Relaxed structures: AgAlSe2O8

In AgAlSe2O8, one Al atom in 4 was replaced by Zn, Ge or In. All runs used one cell of 48 atoms, in which the atoms and the lattice relaxed.

AgAlSe2O8 (C2/m), relaxed in PBEsol:
{"group": "C2/m", "cell": {"a": 8.164, "b": 5.328, "c": 7.29, "beta": 90.79}, "sites": [["Ag", "2a", 0, 0, 0], ["Al", "2c", 0, 0, 0.5], ["O", "4i", 0.2257, 0, 0.4645], ["O", "4i", 0.2297, 0.5, 0.9148], ["O", "8j", 0.0253, 0.2482, 0.6898], ["Se", "4i", 0.1475, 0.5, 0.7108]]}

Zn substituting for Al in AgAlSe2O8 (C2/m), 1 in 4, spin-polarized, relaxed in r2SCAN:
{"group": "C2/m", "cell": {"a": 14.301, "b": 10.768, "c": 10.845, "beta": 131.17}, "sites": [["Ag", "4h", 0, 0.2407, 0.5], ["Ag", "4i", 0.249, 0, 0.9945], ["Al", "2a", 0, 0, 0], ["Al", "4f", 0.25, 0.25, 0.5], ["O", "4i", 0.134, 0, 0.2247], ["O", "4i", 0.1346, 0.5, 0.2406], ["O", "4i", 0.1495, 0.5, 0.7247], ["O", "4i", 0.1503, 0, 0.7162], ["O", "8j", 0.0817, 0.1209, 0.97], ["O", "8j", 0.0939, 0.3672, 0.9753], ["O", "8j", 0.0956, 0.2392, 0.7667], ["O", "8j", 0.117, 0.2514, 0.2746], ["O", "8j", 0.1631, 0.1255, 0.5171], ["O", "8j", 0.1661, 0.3745, 0.5275], ["Se", "4i", 0.2136, 0.5, 0.6457], ["Se", "4i", 0.2151, 0, 0.6379], ["Se", "8j", 0.0359, 0.2465, 0.8523], ["Zn", "2b", 0, 0.5, 0]]}

Zn substituting for Al in AgAlSe2O8 (C2/m), 1 in 4, spin-polarized, relaxed in PBEsol:
{"group": "C2/m", "cell": {"a": 14.295, "b": 10.784, "c": 10.748, "beta": 130.09}, "sites": [["Ag", "4h", 0, 0.2397, 0.5], ["Ag", "4i", 0.2499, 0.5, 0.0037], ["Al", "2a", 0, 0, 0], ["Al", "4f", 0.25, 0.25, 0.5], ["O", "4i", 0.1316, 0, 0.2237], ["O", "4i", 0.1319, 0.5, 0.2394], ["O", "4i", 0.155, 0.5, 0.7355], ["O", "4i", 0.1574, 0, 0.7296], ["O", "8j", 0.081, 0.1206, 0.967], ["O", "8j", 0.0921, 0.3681, 0.9713], ["O", "8j", 0.0926, 0.2397, 0.7586], ["O", "8j", 0.1181, 0.251, 0.2758], ["O", "8j", 0.1649, 0.1258, 0.522], ["O", "8j", 0.1678, 0.3742, 0.5314], ["Se", "4i", 0.2173, 0.5, 0.6512], ["Se", "4i", 0.2193, 0, 0.6447], ["Se", "8j", 0.0336, 0.2467, 0.8477], ["Zn", "2b", 0, 0.5, 0]]}

Ge substituting for Al in AgAlSe2O8 (C2/m), 1 in 4, relaxed in r2SCAN:
{"group": "C2/m", "cell": {"a": 14.503, "b": 10.724, "c": 10.712, "beta": 130.65}, "sites": [["Ag", "4h", 0, 0.247, 0.5], ["Ag", "4i", 0.2492, 0, 0], ["Al", "2a", 0, 0, 0], ["Al", "4f", 0.25, 0.25, 0.5], ["Ge", "2b", 0, 0.5, 0], ["O", "4i", 0.0633, 0, 0.7107], ["O", "4i", 0.0636, 0.5, 0.7116], ["O", "4i", 0.0945, 0, 0.2269], ["O", "4i", 0.0988, 0.5, 0.2315], ["O", "8j", 0.1051, 0.1229, 0.0194], ["O", "8j", 0.106, 0.3753, 0.0173], ["O", "8j", 0.1458, 0.3729, 0.4839], ["O", "8j", 0.1466, 0.1252, 0.4815], ["O", "8j", 0.155, 0.2508, 0.272], ["O", "8j", 0.1831, 0.2524, 0.7845], ["Se", "4i", 0.0752, 0, 0.3622], ["Se", "4i", 0.0761, 0.5, 0.3668], ["Se", "8j", 0.1777, 0.2474, 0.14]]}

Ge substituting for Al in AgAlSe2O8 (C2/m), 1 in 4, relaxed in PBEsol:
{"group": "C2/m", "cell": {"a": 14.543, "b": 10.757, "c": 10.886, "beta": 131.09}, "sites": [["Ag", "4h", 0, 0.252, 0.5], ["Ag", "4i", 0.2494, 0, 0.0006], ["Al", "2a", 0, 0, 0], ["Al", "4f", 0.25, 0.25, 0.5], ["Ge", "2b", 0, 0.5, 0], ["O", "4i", 0.13, 0.5, 0.2301], ["O", "4i", 0.1302, 0, 0.2251], ["O", "4i", 0.1569, 0.5, 0.7287], ["O", "4i", 0.1591, 0, 0.7317], ["O", "8j", 0.0822, 0.1224, 0.9733], ["O", "8j", 0.0852, 0.3757, 0.9754], ["O", "8j", 0.0918, 0.2481, 0.7665], ["O", "8j", 0.1192, 0.2506, 0.2739], ["O", "8j", 0.1658, 0.1277, 0.5244], ["O", "8j", 0.1687, 0.3743, 0.5259], ["Se", "4i", 0.2155, 0, 0.6432], ["Se", "4i", 0.2185, 0.5, 0.6469], ["Se", "8j", 0.0319, 0.2474, 0.8507]]}

In substituting for Al in AgAlSe2O8 (C2/m), 1 in 4, relaxed in r2SCAN:
{"group": "C2/m", "cell": {"a": 14.572, "b": 10.767, "c": 10.762, "beta": 130.41}, "sites": [["Ag", "4h", 0, 0.2476, 0.5], ["Ag", "4i", 0.2472, 0.5, 0.991], ["Al", "2a", 0, 0, 0], ["Al", "4f", 0.25, 0.25, 0.5], ["In", "2b", 0, 0.5, 0], ["O", "4i", 0.0556, 0.5, 0.7017], ["O", "4i", 0.0642, 0, 0.7116], ["O", "4i", 0.0917, 0, 0.2249], ["O", "4i", 0.1109, 0.5, 0.2524], ["O", "8j", 0.1062, 0.1211, 0.0227], ["O", "8j", 0.1194, 0.3659, 0.0219], ["O", "8j", 0.1437, 0.1254, 0.4771], ["O", "8j", 0.1518, 0.3738, 0.4932], ["O", "8j", 0.1569, 0.253, 0.2726], ["O", "8j", 0.1794, 0.2667, 0.7785], ["Se", "4i", 0.0731, 0, 0.3603], ["Se", "4i", 0.0833, 0.5, 0.3778], ["Se", "8j", 0.1822, 0.2426, 0.1441]]}

In substituting for Al in AgAlSe2O8 (C2/m), 1 in 4, relaxed in PBEsol:
{"group": "C2/m", "cell": {"a": 14.63, "b": 10.795, "c": 10.971, "beta": 131.14}, "sites": [["Ag", "4h", 0, 0.2533, 0.5], ["Ag", "4i", 0.2459, 0, 0.9945], ["Al", "2a", 0, 0, 0], ["Al", "4f", 0.25, 0.25, 0.5], ["In", "2b", 0, 0.5, 0], ["O", "4i", 0.1307, 0, 0.223], ["O", "4i", 0.1368, 0.5, 0.2512], ["O", "4i", 0.1579, 0.5, 0.7307], ["O", "4i", 0.1618, 0, 0.7265], ["O", "8j", 0.0801, 0.1205, 0.9703], ["O", "8j", 0.0902, 0.2337, 0.7614], ["O", "8j", 0.0936, 0.3661, 0.9703], ["O", "8j", 0.1175, 0.2525, 0.2746], ["O", "8j", 0.1636, 0.1263, 0.5161], ["O", "8j", 0.1706, 0.3741, 0.5308], ["Se", "4i", 0.214, 0, 0.6343], ["Se", "4i", 0.219, 0.5, 0.6495], ["Se", "8j", 0.0328, 0.2426, 0.847]]}
